Relaxed structures from a DFT study of Cl substituting for Ti at the metastable form of the coincidence interface of C54 TiSi2(001) with N-terminated wurtzite AlN(000-1)

They can include metastable forms and reference structures, such as a clean host or a free molecule. Learned potentials proposed many of the starting structures, and made any amorphous part.

A slab (Al36ClN36Si54Ti26, net moment 5 μB), relaxed in r2SCAN with the first 30 atoms held:
153
Lattice="9.5153 0 0 4.7153 8.2648 0 0 0 36.88" pbc="T T F"
N 11.171 5.067 13.536
N 3.264 2.288 13.556
N 4.846 5.055 13.551
N 8.016 5.071 13.63
N 9.573 7.799 13.648
N 6.41 7.801 13.685
N 6.425 2.31 13.767
N 9.617 2.317 13.761
N 12.746 7.788 13.779
Al 3.284 0.491 14.213
Al 4.761 3.267 14.203
Al 11.278 3.281 14.186
Al 6.401 5.943 14.205
Al 12.765 5.861 14.19
Al 9.617 5.959 14.163
Al 6.406 0.45 14.312
Al 9.639 0.461 14.348
Al 8.016 3.275 14.295
Si 3.304 4.128 16.388
Si 3.281 1.24 16.669
Si 5.774 5.519 16.674
Si 10.285 5.495 16.679
Si 0.882 0.023 16.814
Si 5.889 0.046 16.786
Ti 5.778 2.685 16.751
Ti 10.445 2.698 16.806
Si 8.1 3.957 16.783
Ti 8.064 6.863 16.813
Ti 12.829 6.898 16.798
Si 8.169 1.311 16.921
N 3.279 0.467 6.529
N 8.025 3.222 6.5
N 12.767 5.977 6.545
N 6.453 0.467 6.555
N 9.625 0.471 6.556
N 4.849 3.222 6.575
N 11.194 3.221 6.564
N 6.425 5.976 6.559
N 9.597 5.973 6.577
Al 3.226 2.259 6.866
Al 6.496 2.332 6.88
Al 9.59 2.356 6.86
Al 7.978 5.007 6.863
Al 11.238 5.041 6.869
Al 4.818 5.106 6.87
Al 6.461 7.807 6.861
Al 9.53 7.844 6.881
Al 12.757 7.755 6.882
N 3.281 2.316 8.841
N 6.425 2.283 8.828
N 9.605 2.274 8.834
N 4.85 5.032 8.841
N 8.02 5.062 8.835
N 11.156 5.059 8.845
N 6.374 7.818 8.83
N 9.612 7.805 8.83
N 12.752 7.849 8.829
Al 3.273 0.463 9.231
Al 12.765 5.985 9.218
Al 6.458 0.47 9.345
Al 9.616 0.472 9.348
Al 4.858 3.212 9.316
Al 8.025 3.212 9.264
Al 11.183 3.213 9.254
Al 6.425 5.982 9.269
Al 9.59 5.978 9.311
N 3.276 0.451 11.196
N 4.869 3.21 11.234
N 11.181 3.212 11.207
N 6.431 5.987 11.21
N 9.585 5.987 11.223
N 12.77 5.998 11.188
N 6.461 0.472 11.289
N 9.614 0.469 11.295
N 8.021 3.211 11.253
Al 4.843 5.064 11.65
Al 11.184 5.061 11.63
Al 3.263 2.289 11.653
Al 8.006 5.061 11.694
Al 6.417 7.807 11.733
Al 9.57 7.811 11.714
Al 6.439 2.308 11.765
Al 9.615 2.309 11.756
Al 12.756 7.797 11.775
Si 4.469 3.388 18.817
Ti 11.667 4.774 18.778
Ti 4.54 0.64 18.872
Si 2.23 2.042 18.875
Si 6.928 2.028 18.921
Si 9.272 3.378 18.925
Ti 6.906 4.779 18.889
Si 4.562 6.165 18.873
Si 9.328 6.17 18.887
Si 6.841 7.519 18.905
Si 11.613 7.511 18.919
Ti 9.311 0.637 19.021
Ti 6.932 0.635 21.048
Ti 2.164 0.651 21.031
Si 4.574 2.058 21.006
Si 2.113 3.396 20.996
Si 6.882 3.381 21.04
Ti 4.537 4.76 21.016
Ti 9.28 4.786 21.04
Si 11.704 6.134 21.003
Si 6.939 6.168 21.044
Si 9.232 7.524 21.033
Si 9.322 2.058 21.075
Si 4.482 7.479 21.075
Si 5.682 1.328 23.146
Ti 10.468 6.828 23.145
Si 0.948 1.322 23.156
Ti 3.34 2.716 23.155
Ti 8.11 2.722 23.184
Si 5.757 4.085 23.167
Si 10.53 4.115 23.157
Si 3.309 5.438 23.16
Si 8.06 5.439 23.184
Ti 5.712 6.83 23.176
Si 8.104 8.243 23.161
Si 12.867 8.236 23.174
Si 10.458 8.226 25.231
Si 3.308 1.348 25.304
Si 8.077 1.336 25.32
Ti 5.722 2.688 25.338
Ti 10.495 2.713 25.282
Si 3.36 4.104 25.346
Si 5.723 5.398 25.285
Si 10.457 5.471 25.316
Ti 8.073 6.847 25.312
Ti 12.875 6.839 25.291
Si 5.712 8.253 25.271
Si 8.138 4.076 25.363
Si 11.57 7.596 27.323
Ti 4.544 0.614 27.377
Ti 9.247 0.57 27.443
Si 2.058 1.821 27.426
Si 9.409 3.405 27.432
Si 4.552 3.541 27.433
Si 4.671 6.089 27.422
Si 6.89 1.896 27.485
Ti 6.947 4.753 27.546
Ti 11.64 4.834 27.534
Si 9.263 6.197 27.479
Si 6.783 7.548 27.471
Si 8.4 2.312 29.218
Si 3.141 2.882 29.232
Si 12.868 6.687 29.265
Si 8.054 7.419 29.44
Ti 9.043 4.777 29.563
Ti 10.469 7.26 29.555
Si 4.553 1.198 30.015
Cl 6.642 4.89 30.076
Si 11.596 4.898 30.224

A slab (Al36N36Si54Ti27, net moment 5 μB), relaxed in r2SCAN with the first 30 atoms held:
153
Lattice="9.5153 0 0 4.7153 8.2648 0 0 0 36.88" pbc="T T F"
N 11.171 5.067 13.536
N 3.264 2.288 13.556
N 4.846 5.055 13.551
N 8.016 5.071 13.63
N 9.573 7.799 13.648
N 6.41 7.801 13.685
N 6.425 2.31 13.767
N 9.617 2.317 13.761
N 12.746 7.788 13.779
Al 3.284 0.491 14.213
Al 4.761 3.267 14.203
Al 11.278 3.281 14.186
Al 6.401 5.943 14.205
Al 12.765 5.861 14.19
Al 9.617 5.959 14.163
Al 6.406 0.45 14.312
Al 9.639 0.461 14.348
Al 8.016 3.275 14.295
Si 3.304 4.128 16.388
Si 3.281 1.24 16.669
Si 5.774 5.519 16.674
Si 10.285 5.495 16.679
Si 0.882 0.023 16.814
Si 5.889 0.046 16.786
Ti 5.778 2.685 16.751
Ti 10.445 2.698 16.806
Si 8.1 3.957 16.783
Ti 8.064 6.863 16.813
Ti 12.829 6.898 16.798
Si 8.169 1.311 16.921
N 3.279 0.467 6.529
N 8.025 3.222 6.5
N 12.767 5.977 6.546
N 6.453 0.467 6.555
N 9.625 0.471 6.556
N 4.849 3.222 6.575
N 11.194 3.221 6.564
N 6.425 5.976 6.559
N 9.597 5.973 6.577
Al 3.226 2.259 6.866
Al 6.496 2.332 6.88
Al 9.591 2.356 6.86
Al 7.978 5.007 6.864
Al 11.238 5.04 6.869
Al 4.818 5.106 6.87
Al 6.461 7.808 6.862
Al 9.531 7.844 6.881
Al 12.756 7.755 6.882
N 3.281 2.316 8.841
N 6.425 2.283 8.828
N 9.605 2.274 8.834
N 4.851 5.032 8.841
N 8.02 5.062 8.835
N 11.156 5.059 8.845
N 6.374 7.818 8.83
N 9.612 7.805 8.83
N 12.752 7.849 8.829
Al 3.273 0.463 9.231
Al 12.764 5.985 9.217
Al 6.458 0.47 9.345
Al 9.616 0.472 9.348
Al 4.858 3.212 9.316
Al 8.025 3.212 9.264
Al 11.183 3.213 9.253
Al 6.425 5.982 9.27
Al 9.59 5.978 9.311
N 3.276 0.451 11.196
N 4.869 3.21 11.234
N 11.181 3.212 11.206
N 6.431 5.987 11.211
N 9.585 5.987 11.223
N 12.77 5.998 11.188
N 6.461 0.472 11.289
N 9.614 0.469 11.295
N 8.021 3.211 11.253
Al 11.184 5.061 11.63
Al 3.263 2.289 11.653
Al 4.843 5.064 11.65
Al 8.006 5.061 11.694
Al 6.417 7.807 11.733
Al 9.57 7.812 11.714
Al 6.439 2.308 11.765
Al 9.615 2.309 11.756
Al 12.756 7.797 11.775
Si 4.468 3.386 18.816
Ti 11.667 4.774 18.78
Ti 4.54 0.64 18.875
Si 2.231 2.042 18.879
Si 6.929 2.028 18.92
Si 9.27 3.378 18.925
Ti 6.905 4.779 18.886
Si 4.564 6.167 18.868
Si 9.328 6.171 18.888
Si 6.842 7.522 18.906
Si 11.615 7.513 18.919
Ti 9.313 0.64 19.019
Ti 2.162 0.649 21.038
Ti 6.926 0.638 21.049
Si 4.572 2.062 21.012
Si 2.116 3.394 21.004
Si 6.882 3.383 21.033
Ti 4.535 4.761 21.007
Ti 9.283 4.786 21.04
Si 11.702 6.134 21.007
Si 6.94 6.169 21.04
Si 9.23 7.523 21.039
Si 9.325 2.059 21.076
Si 4.479 7.475 21.063
Si 5.757 4.093 23.145
Si 0.942 1.32 23.17
Si 5.679 1.326 23.157
Ti 3.341 2.714 23.175
Ti 8.106 2.719 23.176
Si 10.531 4.109 23.162
Si 3.309 5.426 23.15
Si 8.061 5.447 23.174
Ti 5.71 6.847 23.166
Ti 10.472 6.831 23.153
Si 8.112 8.242 23.174
Si 12.874 8.246 23.153
Si 5.747 5.424 25.236
Ti 12.838 6.853 25.241
Si 3.312 1.345 25.339
Si 8.086 1.321 25.325
Ti 5.715 2.712 25.315
Ti 10.493 2.703 25.296
Si 8.17 4.071 25.312
Si 10.47 5.46 25.336
Ti 8.071 6.844 25.327
Si 5.7 8.23 25.324
Si 10.444 8.24 25.263
Si 3.372 4.092 25.383
Si 4.561 6.158 27.229
Si 11.597 7.566 27.326
Si 2.061 1.806 27.436
Si 6.844 1.865 27.385
Ti 7.03 4.762 27.416
Ti 4.491 0.571 27.468
Ti 9.232 0.594 27.547
Si 9.443 3.396 27.452
Si 4.695 3.583 27.541
Si 9.32 6.179 27.47
Si 6.753 7.506 27.513
Ti 11.685 4.844 27.567
Si 8.004 2.662 29.194
Si 3.23 2.837 29.236
Ti 5.593 5.709 29.357
Si 12.934 6.897 29.485
Ti 10.443 7.259 29.519
Ti 9.254 4.769 29.556
Si 7.864 6.959 29.64
Si 4.259 0.929 30.133
Si 11.778 4.976 30.261

A slab (Al36ClN36Si54Ti26, net moment 5 μB), relaxed in r2SCAN with the first 30 atoms held:
153
Lattice="9.5153 0 0 4.7153 8.2648 0 0 0 36.88" pbc="T T F"
N 11.171 5.067 13.536
N 3.264 2.288 13.556
N 4.846 5.055 13.551
N 8.016 5.071 13.63
N 9.573 7.799 13.648
N 6.41 7.801 13.685
N 6.425 2.31 13.767
N 9.617 2.317 13.761
N 12.746 7.788 13.779
Al 3.284 0.491 14.213
Al 4.761 3.267 14.203
Al 11.278 3.281 14.186
Al 6.401 5.943 14.205
Al 12.765 5.861 14.19
Al 9.617 5.959 14.163
Al 6.406 0.45 14.312
Al 9.639 0.461 14.348
Al 8.016 3.275 14.295
Si 3.304 4.128 16.388
Si 3.281 1.24 16.669
Si 5.774 5.519 16.674
Si 10.285 5.495 16.679
Si 0.882 0.023 16.814
Si 5.889 0.046 16.786
Ti 5.778 2.685 16.751
Ti 10.445 2.698 16.806
Si 8.1 3.957 16.783
Ti 8.064 6.863 16.813
Ti 12.829 6.898 16.798
Si 8.169 1.311 16.921
N 3.279 0.467 6.528
N 8.025 3.221 6.499
N 12.767 5.976 6.545
N 6.453 0.467 6.554
N 9.625 0.471 6.556
N 4.849 3.221 6.575
N 11.195 3.22 6.564
N 6.425 5.976 6.559
N 9.597 5.973 6.577
Al 3.225 2.26 6.865
Al 6.496 2.332 6.88
Al 9.592 2.357 6.859
Al 7.98 5.005 6.864
Al 11.239 5.038 6.868
Al 4.816 5.104 6.871
Al 6.461 7.809 6.862
Al 9.531 7.844 6.881
Al 12.756 7.754 6.882
N 3.282 2.315 8.842
N 6.426 2.282 8.828
N 9.604 2.273 8.834
N 4.851 5.032 8.841
N 8.019 5.063 8.835
N 11.157 5.06 8.845
N 6.374 7.817 8.83
N 9.612 7.805 8.83
N 12.752 7.849 8.829
Al 3.274 0.463 9.231
Al 12.765 5.985 9.218
Al 6.458 0.469 9.345
Al 9.616 0.472 9.348
Al 4.858 3.211 9.316
Al 8.025 3.211 9.264
Al 11.184 3.213 9.25
Al 6.425 5.982 9.273
Al 9.59 5.978 9.311
N 3.276 0.451 11.196
N 4.869 3.21 11.233
N 11.181 3.212 11.205
N 6.431 5.987 11.212
N 9.585 5.987 11.223
N 12.771 5.998 11.188
N 6.461 0.471 11.289
N 9.614 0.469 11.295
N 8.021 3.211 11.253
Al 11.184 5.06 11.629
Al 3.262 2.289 11.652
Al 4.843 5.064 11.65
Al 8.007 5.061 11.694
Al 6.417 7.808 11.734
Al 9.57 7.811 11.715
Al 6.439 2.308 11.765
Al 9.615 2.309 11.755
Al 12.756 7.797 11.775
Si 4.469 3.39 18.818
Ti 11.665 4.776 18.782
Ti 4.54 0.642 18.873
Si 2.23 2.042 18.874
Si 6.929 2.03 18.92
Si 9.27 3.378 18.924
Ti 6.907 4.78 18.884
Si 4.564 6.163 18.874
Si 9.328 6.173 18.887
Si 6.841 7.519 18.905
Si 11.614 7.513 18.921
Ti 9.311 0.636 19.02
Ti 2.167 0.651 21.032
Si 4.579 2.058 21.012
Si 2.114 3.396 21.001
Si 6.875 3.389 21.034
Ti 4.532 4.764 21.024
Ti 9.278 4.789 21.038
Si 11.702 6.135 21.011
Si 6.938 6.167 21.04
Si 9.234 7.528 21.032
Ti 6.934 0.637 21.051
Si 9.325 2.052 21.068
Si 4.485 7.478 21.076
Si 10.52 4.111 23.148
Ti 10.469 6.834 23.148
Si 0.954 1.322 23.151
Si 5.691 1.328 23.159
Ti 3.345 2.719 23.162
Ti 8.105 2.726 23.157
Si 5.758 4.094 23.167
Si 3.308 5.444 23.182
Si 8.056 5.449 23.18
Ti 5.711 6.823 23.179
Si 8.107 8.236 23.165
Si 12.86 8.227 23.177
Si 3.323 1.324 25.296
Si 8.081 1.345 25.267
Ti 5.743 2.7 25.334
Ti 10.489 2.712 25.261
Si 3.376 4.1 25.344
Si 8.155 4.1 25.324
Si 5.702 5.424 25.306
Si 10.47 5.446 25.311
Ti 8.088 6.845 25.33
Ti 12.844 6.859 25.332
Si 10.464 8.222 25.269
Si 5.697 8.256 25.251
Ti 4.474 0.524 27.399
Ti 9.265 0.648 27.375
Si 9.263 3.376 27.393
Si 6.732 7.657 27.448
Si 11.579 7.686 27.404
Si 2.098 1.934 27.451
Si 7.01 2.004 27.532
Si 4.516 3.247 27.484
Ti 6.883 4.808 27.486
Ti 11.745 4.857 27.546
Si 9.378 5.939 27.505
Si 4.653 6.208 27.467
Si 7.925 6.623 29.215
Si 12.835 6.877 29.402
Si 2.603 3.056 29.505
Ti 4.601 4.683 29.512
Ti 10.287 7.296 29.549
Si 4.775 1.912 29.584
Si 6.723 3.256 29.56
Si 11.485 5.155 30.312
Cl 8.193 2.796 30.973

A slab (Al36ClN36Si54Ti26, net moment 5 μB), relaxed in r2SCAN with the first 30 atoms held:
153
Lattice="9.5153 0 0 4.7153 8.2648 0 0 0 36.88" pbc="T T F"
N 11.171 5.067 13.536
N 3.264 2.288 13.556
N 4.846 5.055 13.551
N 8.016 5.071 13.63
N 9.573 7.799 13.648
N 6.41 7.801 13.685
N 6.425 2.31 13.767
N 9.617 2.317 13.761
N 12.746 7.788 13.779
Al 3.284 0.491 14.213
Al 4.761 3.267 14.203
Al 11.278 3.281 14.186
Al 6.401 5.943 14.205
Al 12.765 5.861 14.19
Al 9.617 5.959 14.163
Al 6.406 0.45 14.312
Al 9.639 0.461 14.348
Al 8.016 3.275 14.295
Si 3.304 4.128 16.388
Si 3.281 1.24 16.669
Si 5.774 5.519 16.674
Si 10.285 5.495 16.679
Si 0.882 0.023 16.814
Si 5.889 0.046 16.786
Ti 5.778 2.685 16.751
Ti 10.445 2.698 16.806
Si 8.1 3.957 16.783
Ti 8.064 6.863 16.813
Ti 12.829 6.898 16.798
Si 8.169 1.311 16.921
N 3.279 0.467 6.529
N 8.025 3.222 6.5
N 12.767 5.977 6.546
N 6.453 0.467 6.555
N 9.625 0.471 6.556
N 4.849 3.222 6.576
N 11.194 3.221 6.564
N 6.425 5.976 6.559
N 9.597 5.973 6.577
Al 3.226 2.26 6.866
Al 6.496 2.332 6.88
Al 9.591 2.356 6.86
Al 7.979 5.007 6.864
Al 11.238 5.04 6.869
Al 4.818 5.106 6.87
Al 6.461 7.808 6.862
Al 9.531 7.844 6.882
Al 12.756 7.755 6.882
N 3.281 2.316 8.842
N 6.425 2.283 8.828
N 9.605 2.274 8.834
N 4.851 5.032 8.842
N 8.02 5.063 8.835
N 11.156 5.059 8.845
N 6.374 7.818 8.831
N 9.612 7.805 8.83
N 12.752 7.849 8.829
Al 3.273 0.463 9.231
Al 12.764 5.985 9.218
Al 6.458 0.47 9.345
Al 9.616 0.472 9.348
Al 4.858 3.212 9.316
Al 8.025 3.212 9.264
Al 11.183 3.213 9.252
Al 6.425 5.982 9.271
Al 9.59 5.978 9.312
N 3.276 0.451 11.196
N 4.869 3.21 11.234
N 11.181 3.212 11.206
N 6.431 5.987 11.211
N 9.585 5.987 11.224
N 12.77 5.998 11.188
N 6.461 0.472 11.289
N 9.614 0.469 11.295
N 8.021 3.211 11.253
Al 11.184 5.06 11.63
Al 3.263 2.289 11.653
Al 4.843 5.064 11.65
Al 8.007 5.061 11.694
Al 6.417 7.807 11.733
Al 9.57 7.812 11.714
Al 6.439 2.308 11.765
Al 9.615 2.309 11.755
Al 12.756 7.797 11.775
Si 4.472 3.39 18.814
Ti 11.667 4.774 18.78
Ti 4.54 0.639 18.869
Si 2.228 2.039 18.873
Si 6.928 2.03 18.921
Si 9.269 3.378 18.927
Ti 6.906 4.779 18.889
Si 4.566 6.168 18.873
Si 9.326 6.169 18.887
Si 6.838 7.518 18.908
Si 11.614 7.512 18.916
Ti 9.311 0.638 19.023
Ti 6.939 0.632 21.045
Ti 2.16 0.654 21.035
Si 4.572 2.058 20.994
Si 2.112 3.396 20.995
Si 6.883 3.383 21.039
Ti 4.535 4.762 21.012
Ti 9.279 4.787 21.043
Si 11.703 6.134 21.004
Si 6.936 6.17 21.046
Si 9.232 7.527 21.025
Si 9.323 2.056 21.081
Si 4.483 7.478 21.08
Si 5.691 1.326 23.122
Ti 3.349 2.717 23.143
Ti 10.461 6.822 23.135
Si 0.938 1.316 23.17
Ti 8.1 2.721 23.188
Si 5.758 4.106 23.154
Si 10.528 4.095 23.154
Si 3.311 5.444 23.159
Si 8.056 5.436 23.188
Ti 5.71 6.828 23.192
Si 8.099 8.23 23.152
Si 12.863 8.235 23.181
Si 10.465 8.247 25.209
Si 3.303 1.33 25.27
Si 8.054 1.338 25.339
Ti 5.722 2.691 25.267
Ti 10.493 2.712 25.306
Si 3.37 4.099 25.317
Si 5.754 5.409 25.328
Si 10.462 5.445 25.286
Ti 8.092 6.848 25.302
Ti 12.867 6.839 25.295
Si 5.723 8.245 25.291
Si 8.13 4.101 25.379
Si 11.509 7.618 27.349
Ti 4.491 0.592 27.369
Ti 9.257 0.622 27.445
Si 2.117 1.829 27.448
Si 9.418 3.433 27.441
Si 4.627 3.47 27.37
Si 4.718 6.176 27.432
Si 9.433 6.183 27.448
Si 6.814 1.919 27.456
Ti 11.723 4.881 27.498
Si 6.807 7.557 27.49
Ti 6.941 4.795 27.627
Si 3.795 2.184 29.221
Si 8.333 2.346 29.195
Si 12.936 7.108 29.189
Si 8.388 7.213 29.277
Ti 4.334 4.728 29.501
Ti 9.135 4.77 29.608
Si 11.342 3.384 29.687
Si 11.449 5.63 30.196
Cl 6.514 4.822 30.379

A slab (Al36N36Si54Ti27, net moment 4.9 μB), relaxed in r2SCAN with the first 30 atoms held:
153
Lattice="9.5153 0 0 4.7153 8.2648 0 0 0 36.88" pbc="T T F"
N 11.171 5.067 13.536
N 3.264 2.288 13.556
N 4.846 5.055 13.551
N 8.016 5.071 13.63
N 9.573 7.799 13.648
N 6.41 7.801 13.685
N 6.425 2.31 13.767
N 9.617 2.317 13.761
N 12.746 7.788 13.779
Al 3.284 0.491 14.213
Al 4.761 3.267 14.203
Al 11.278 3.281 14.186
Al 6.401 5.943 14.205
Al 12.765 5.861 14.19
Al 9.617 5.959 14.163
Al 6.406 0.45 14.312
Al 9.639 0.461 14.348
Al 8.016 3.275 14.295
Si 3.304 4.128 16.388
Si 3.281 1.24 16.669
Si 5.774 5.519 16.674
Si 10.285 5.495 16.679
Si 0.882 0.023 16.814
Si 5.889 0.046 16.786
Ti 5.778 2.685 16.751
Ti 10.445 2.698 16.806
Si 8.1 3.957 16.783
Ti 8.064 6.863 16.813
Ti 12.829 6.898 16.798
Si 8.169 1.311 16.921
N 3.279 0.467 6.529
N 8.025 3.222 6.5
N 12.767 5.977 6.546
N 6.453 0.467 6.555
N 9.625 0.471 6.556
N 4.849 3.222 6.576
N 11.194 3.221 6.564
N 6.425 5.976 6.559
N 9.597 5.973 6.577
Al 3.226 2.26 6.866
Al 6.496 2.332 6.88
Al 9.591 2.356 6.86
Al 7.978 5.007 6.864
Al 11.238 5.04 6.869
Al 4.818 5.106 6.87
Al 6.461 7.808 6.862
Al 9.531 7.844 6.881
Al 12.757 7.755 6.882
N 3.281 2.316 8.841
N 6.425 2.283 8.828
N 9.605 2.274 8.834
N 4.851 5.032 8.841
N 8.02 5.062 8.835
N 11.156 5.059 8.845
N 6.374 7.818 8.83
N 9.612 7.805 8.83
N 12.752 7.849 8.829
Al 3.273 0.463 9.231
Al 12.764 5.985 9.218
Al 6.458 0.47 9.345
Al 9.616 0.472 9.348
Al 4.858 3.212 9.316
Al 8.025 3.212 9.264
Al 11.183 3.213 9.254
Al 6.425 5.982 9.27
Al 9.59 5.978 9.311
N 3.276 0.451 11.196
N 4.869 3.21 11.233
N 11.181 3.212 11.206
N 6.431 5.987 11.211
N 9.585 5.987 11.223
N 12.77 5.998 11.188
N 6.461 0.472 11.289
N 9.614 0.469 11.295
N 8.021 3.211 11.253
Al 11.184 5.061 11.63
Al 3.263 2.289 11.653
Al 4.843 5.064 11.65
Al 8.007 5.061 11.694
Al 6.417 7.807 11.733
Al 9.57 7.811 11.714
Al 6.439 2.308 11.765
Al 9.615 2.309 11.756
Al 12.756 7.797 11.775
Si 4.468 3.387 18.815
Ti 11.666 4.773 18.78
Ti 4.539 0.638 18.874
Si 2.229 2.042 18.878
Si 6.927 2.03 18.919
Si 9.268 3.379 18.926
Ti 6.905 4.78 18.887
Si 4.564 6.164 18.871
Si 9.328 6.169 18.89
Si 6.84 7.519 18.908
Si 11.614 7.512 18.918
Ti 9.311 0.638 19.021
Ti 6.931 0.634 21.043
Ti 2.165 0.65 21.038
Si 4.571 2.061 21.002
Si 2.108 3.397 21.001
Si 6.88 3.382 21.03
Ti 4.531 4.763 21.01
Ti 9.277 4.785 21.047
Si 11.694 6.137 21.004
Si 6.938 6.17 21.046
Si 9.23 7.52 21.035
Si 9.326 2.055 21.073
Si 4.487 7.471 21.069
Si 5.685 1.32 23.137
Si 5.751 4.092 23.142
Si 3.307 5.455 23.144
Si 0.946 1.307 23.169
Ti 3.338 2.713 23.157
Ti 8.108 2.722 23.167
Si 10.516 4.119 23.168
Si 8.056 5.444 23.193
Ti 5.712 6.831 23.189
Ti 10.458 6.83 23.157
Si 8.104 8.235 23.173
Si 12.864 8.223 23.156
Si 3.33 1.327 25.318
Si 8.116 1.299 25.26
Ti 5.727 2.696 25.276
Ti 10.506 2.7 25.286
Si 3.323 4.14 25.287
Si 8.135 4.085 25.328
Si 5.736 5.396 25.291
Si 10.435 5.472 25.346
Ti 8.074 6.86 25.33
Ti 12.846 6.85 25.284
Si 5.731 8.244 25.307
Si 10.465 8.255 25.258
Si 6.915 1.799 27.314
Si 4.497 3.486 27.34
Si 2.136 1.86 27.441
Si 9.466 3.491 27.376
Si 4.705 6.214 27.356
Si 11.517 7.573 27.398
Ti 9.254 0.626 27.478
Ti 4.575 0.715 27.5
Ti 6.904 4.59 27.544
Ti 11.741 4.856 27.534
Si 9.241 6.241 27.502
Si 6.872 7.584 27.57
Si 8.286 2.491 29.176
Si 12.852 6.925 29.21
Si 3.158 2.853 29.304
Si 5.692 2.477 29.383
Ti 9.434 4.788 29.524
Ti 4.789 4.876 29.499
Si 7.328 6.29 29.525
Si 11.896 4.993 30.311
Ti 7.124 4.143 30.673
